Relaxed point defects in GeS (P213)

Each is one defect in a periodic cell, named by the atoms that it adds and removes. Nearby atoms may have rearranged, and its site needn't be the most stable one. Unless it was free, the lattice is the bulk crystal's, which may come from another functional.

N in place of one S atom (Ge24NS23, charge +1), relaxed in HSE06:
48
Lattice="-5.639 -5.639 5.639 -5.639 5.639 5.639 -5.639 0 -11.278" pbc="T T T"
S -7.94 -2.056 -8.205
Ge -9.579 -2.55 -6.544
S -8.634 0.597 -6.16
Ge -5.358 0.2 -5.904
Ge -8.269 2.924 -5.674
Ge -10.912 0.029 -5.569
S -11.509 2.333 -5.121
S -5.135 -0.516 -3.616
S -8.014 -3.2 -3.505
S -10.726 5.217 -3.408
S -10.551 -0.523 -3.269
Ge -11.256 -2.767 -2.855
Ge -2.854 -0.184 -2.931
Ge -5.724 2.712 -2.752
Ge -11.262 2.949 -2.839
Ge -5.89 -2.683 -2.634
Ge -8.244 -0.267 -2.468
S -8.082 2.863 -2.385
S -13.525 -2.155 -2.304
N -7.784 -2.244 -2.054
S -8.629 -5.2 -0.801
S -3.304 0.368 -0.636
S -14.658 0.827 -0.598
Ge -8.248 -2.921 -0.195
S -8.946 0.116 -0.196
Ge -5.617 0.098 -0.068
Ge -8.506 2.553 -0.061
Ge -11.241 -0.377 0.308
S -11.498 -3.02 0.422
S -6.144 2.389 0.423
S -5.827 -3.241 0.538
S -5.232 -0.289 2.271
Ge -13.966 -0.25 2.539
S -10.865 -0.51 2.624
Ge -5.673 -2.535 2.727
Ge -2.837 0.218 2.73
Ge -5.649 2.851 2.741
Ge -8.479 -0.092 2.927
S -7.939 -2.456 3.266
S -7.956 3.162 3.307
S -8.682 0.313 5.259
Ge -8.491 -2.976 5.544
Ge -11.053 0.045 5.73
Ge -8.224 2.672 5.669
S -6.224 -3.358 6.182
S -10.804 -0.422 8.023
Ge -8.504 0.097 8.453
Ge -11.242 0.015 11.241

N in place of one S atom (Ge24NS23, atomic moments summing to 0.6 μB), relaxed in HSE06:
48
Lattice="-5.639 -5.639 5.639 -5.639 5.639 5.639 -5.639 0 -11.278" pbc="T T T"
S -8.068 -2.438 -7.897
S -8.846 0.377 -6.127
Ge -5.53 0.167 -5.716
Ge -8.409 2.717 -5.692
Ge -8.527 -2.973 -5.621
Ge -11.251 5.59 -5.648
Ge -11.156 -0.062 -5.539
S -11.693 2.234 -5.051
S -10.755 -0.608 -3.263
S -5.197 -0.376 -3.337
S -10.886 5.105 -3.338
Ge -11.34 -2.89 -2.901
Ge -6.169 -2.44 -2.832
Ge -2.848 -0.139 -2.778
Ge -11.365 2.813 -2.767
Ge -8.386 -0.255 -2.712
S -13.656 -2.452 -2.365
S -8.045 3.277 -2.363
N -7.84 -2.043 -2.157
S -8.884 -5.035 -0.617
S -14.554 0.351 -0.517
S -3.289 0.403 -0.51
S -8.951 0.548 -0.452
Ge -8.31 -2.621 -0.377
Ge -5.626 0.094 0.028
Ge -8.412 2.833 -0.038
Ge -11.227 0.087 0.086
S -5.998 -3.222 0.328
S -11.703 -3.187 0.454
S -6.098 2.398 0.516
S -11.831 2.397 0.634
S -5.224 -0.429 2.315
S -10.876 -0.388 2.39
Ge -5.701 -2.765 2.665
Ge -11.355 -2.729 2.787
Ge -14.206 -0.063 2.786
Ge -8.511 -0.11 2.804
Ge -5.721 2.905 2.813
Ge -2.879 -0.124 2.851
S -8.04 -2.449 3.206
S -8.053 3.205 3.383
S -8.855 0.349 5.134
Ge -8.409 -2.918 5.524
Ge -11.211 0.06 5.624
Ge -8.374 2.638 5.691
S -6.104 -3.371 6.066
S -10.845 -0.422 7.947
Ge -8.506 -0.125 8.458

N in place of one S atom (Ge24NS23, charge -1), relaxed in HSE06:
48
Lattice="-5.639 -5.639 5.639 -5.639 5.639 5.639 -5.639 0 -11.278" pbc="T T T"
S -8.061 -2.407 -7.929
S -8.863 0.402 -6.137
Ge -5.513 0.119 -5.662
Ge -8.403 2.731 -5.672
Ge -11.255 5.607 -5.655
Ge -8.468 -2.932 -5.627
Ge -11.165 -0.067 -5.54
S -11.717 2.232 -5.068
S -5.13 -0.409 -3.368
S -10.866 5.122 -3.355
S -10.698 -0.6 -3.287
Ge -11.302 -2.856 -2.88
Ge -2.853 -0.094 -2.83
Ge -11.366 2.829 -2.79
Ge -8.27 -0.346 -2.716
Ge -6.005 -2.656 -2.614
S -8.044 3.3 -2.372
S -13.614 -2.424 -2.329
N -7.746 -2.07 -2.099
S -8.885 -5.016 -0.626
S -14.573 0.398 -0.534
S -3.295 0.415 -0.529
S -8.954 0.573 -0.488
Ge -8.328 -2.587 -0.364
Ge -5.616 0.089 0.028
Ge -11.257 0.159 0.041
Ge -8.413 2.831 -0.049
S -11.72 -3.218 0.459
S -6.058 -3.237 0.533
S -6.087 2.397 0.492
S -11.845 2.411 0.616
S -10.873 -0.425 2.341
S -5.229 -0.417 2.327
Ge -11.36 -2.745 2.768
Ge -5.728 -2.74 2.806
Ge -8.549 -0.085 2.811
Ge -2.89 -0.096 2.843
Ge -14.188 -0.032 2.781
Ge -5.68 2.883 2.791
S -8.066 -2.402 3.304
S -7.992 3.236 3.332
S -8.903 0.417 5.124
Ge -8.433 -2.925 5.601
Ge -8.377 2.704 5.628
Ge -11.24 0.111 5.668
S -6.125 -3.373 6.111
S -10.795 -0.449 7.95
Ge -8.472 -0.114 8.465
